Relaxed structures: Pmn21 Cu2ZnSiS4(010) on P-3m1 PtS2(0001)

1 cell of Cu2ZnSiS4(010) on 4 of PtS2(0001), with [001] along [1-100]; the film is strained by +1.0% and −2.3% in the plane and +0.9% along its normal. The learned potential PET-MAD placed the film on the substrate, for up to three pairs of terminations. DFT then relaxed up to 6 Å on each side of the interface, with the rest of the substrate held and the rest of the film rigid, and the same atoms of each slab alone.

The interface (12 Cu, 20 Pt, 64 S, 6 Si and 6 Zn atoms), relaxed in r2SCAN+rVV10:
108
Lattice="0 6.1594 0 -7.1123 0 0 0 0 56" pbc="T T F"
S -5.338 1.02 6.771
S -1.782 1.02 6.771
S -3.56 4.1 6.771
S -0.004 4.1 6.771
Pt -5.338 3.072 8.008
Pt -1.782 3.072 8.008
Pt -3.56 6.152 8.008
Pt -0.004 6.152 8.008
S -3.56 2.048 9.22
S -0.004 2.048 9.22
S -5.338 5.128 9.22
S -1.782 5.128 9.22
S -5.334 1.027 11.854
S -1.778 1.027 11.854
S -3.556 4.106 11.854
S 0 4.106 11.854
Pt -3.556 0 13.079
Pt 0 0 13.079
Pt -5.334 3.08 13.079
Pt -1.778 3.08 13.079
S -3.556 2.053 14.304
S 0 2.053 14.304
S -5.334 5.133 14.304
S -1.778 5.133 14.304
S -5.334 1.027 16.947
S -1.778 1.027 16.947
S -3.556 4.106 16.947
S 0 4.106 16.947
Pt -3.556 0 18.173
Pt 0 0 18.173
Pt -5.334 3.08 18.173
Pt -1.778 3.08 18.173
S -3.556 2.053 19.398
S 0 2.053 19.398
S -5.334 5.133 19.398
S -1.778 5.133 19.398
S -5.334 1.027 22.041
S -1.778 1.027 22.041
S -3.556 4.106 22.041
S 0 4.106 22.041
Pt -3.556 0 23.266
Pt 0 0 23.266
Pt -5.334 3.08 23.266
Pt -1.778 3.08 23.266
S -3.556 2.053 24.491
S 0 2.053 24.491
S -5.334 5.133 24.491
S -1.778 5.133 24.491
S -7.109 4.13 27.14
S -3.553 4.132 27.127
S -5.338 0.995 27.163
S -1.767 0.995 27.163
Pt -5.33 3.069 28.331
Pt -1.775 3.068 28.331
Pt -7.109 6.155 28.416
Pt -3.553 6.154 28.399
S -7.109 2.098 29.56
S -3.553 2.089 29.565
S -5.318 5.086 29.638
S -1.787 5.086 29.638
Cu -5.337 5.193 31.898
Cu -1.767 5.193 31.898
S -5.391 1.308 32.046
S -1.712 1.308 32.046
S -7.108 4.174 32.931
Si -7.107 2.004 33.066
S -3.552 4.404 33.148
Zn -3.551 2.058 33.211
Zn -7.109 5.159 35.04
S -7.107 1.331 35.087
Si -3.551 5.142 35.181
S -3.549 1.115 35.309
Cu -5.342 2.149 36.245
Cu -1.757 2.147 36.252
S -5.255 4.399 36.252
S -1.849 4.398 36.254
S -5.401 1.303 38.364
S -1.688 1.299 38.37
Cu -5.307 5.195 38.42
Cu -1.808 5.19 38.427
Si -7.1 2.038 39.441
S -7.108 4.181 39.394
Zn -3.551 2.032 39.58
S -3.559 4.376 39.643
S -0.005 1.297 41.443
Zn -7.107 5.112 41.511
Si -3.545 5.115 41.646
S -3.553 1.099 41.696
Cu -5.368 2.112 42.658
Cu -1.753 2.112 42.669
S -5.243 4.38 42.718
S -1.846 4.38 42.722
S -5.391 1.291 44.791
S -1.715 1.292 44.795
Cu -5.281 5.186 44.866
Cu -1.811 5.188 44.869
Si -7.107 2.032 45.829
S -7.105 4.174 45.803
Zn -3.554 2.038 46.05
S -3.549 4.383 46.105
S 0 1.251 47.815
Zn -7.106 5.021 47.97
Si -3.551 5.083 48.147
S -3.557 1.087 48.197
Cu -5.342 2.368 48.544
Cu -1.772 2.371 48.539
S -5.253 4.434 49.247
S -1.85 4.436 49.248

The strained slab of Pmn21 Cu2ZnSiS4(010) alone (12 Cu, 24 S, 6 Si and 6 Zn atoms), relaxed in r2SCAN+rVV10:
48
Lattice="0 6.1594 0 -7.1123 0 0 0 0 30.72" pbc="T T F"
S -5.395 1.355 6.663
S -1.704 1.355 6.662
Cu -5.327 5.43 7.332
Cu -1.773 5.43 7.329
S -7.106 4.168 7.714
Si -7.106 1.998 7.758
Zn -3.549 1.966 7.932
S -3.549 4.34 8.075
S -7.106 1.318 9.801
Zn -7.108 5.138 9.854
S -3.548 1.099 10.088
Si -3.549 5.115 10.073
Cu -5.361 2.114 11.035
Cu -1.736 2.112 11.042
S -5.273 4.375 11.105
S -1.828 4.374 11.108
S -5.402 1.304 13.182
S -1.688 1.299 13.188
Cu -5.308 5.195 13.238
Cu -1.808 5.19 13.245
S -7.108 4.181 14.212
Si -7.101 2.039 14.258
Zn -3.552 2.033 14.398
S -3.56 4.377 14.461
S -0.006 1.298 16.261
Zn -7.108 5.113 16.329
S -3.554 1.099 16.513
Si -3.545 5.116 16.464
Cu -5.368 2.113 17.476
Cu -1.754 2.113 17.487
S -5.244 4.38 17.536
S -1.847 4.381 17.54
S -5.391 1.292 19.609
S -1.716 1.292 19.613
Cu -5.282 5.186 19.684
Cu -1.812 5.188 19.688
Si -7.108 2.033 20.647
S -7.105 4.174 20.621
Zn -3.554 2.038 20.868
S -3.55 4.384 20.923
S 0 1.252 22.633
Zn -7.106 5.021 22.788
S -3.557 1.087 23.015
Si -3.552 5.084 22.965
Cu -5.343 2.369 23.362
Cu -1.772 2.371 23.357
S -5.254 4.434 24.065
S -1.85 4.437 24.066
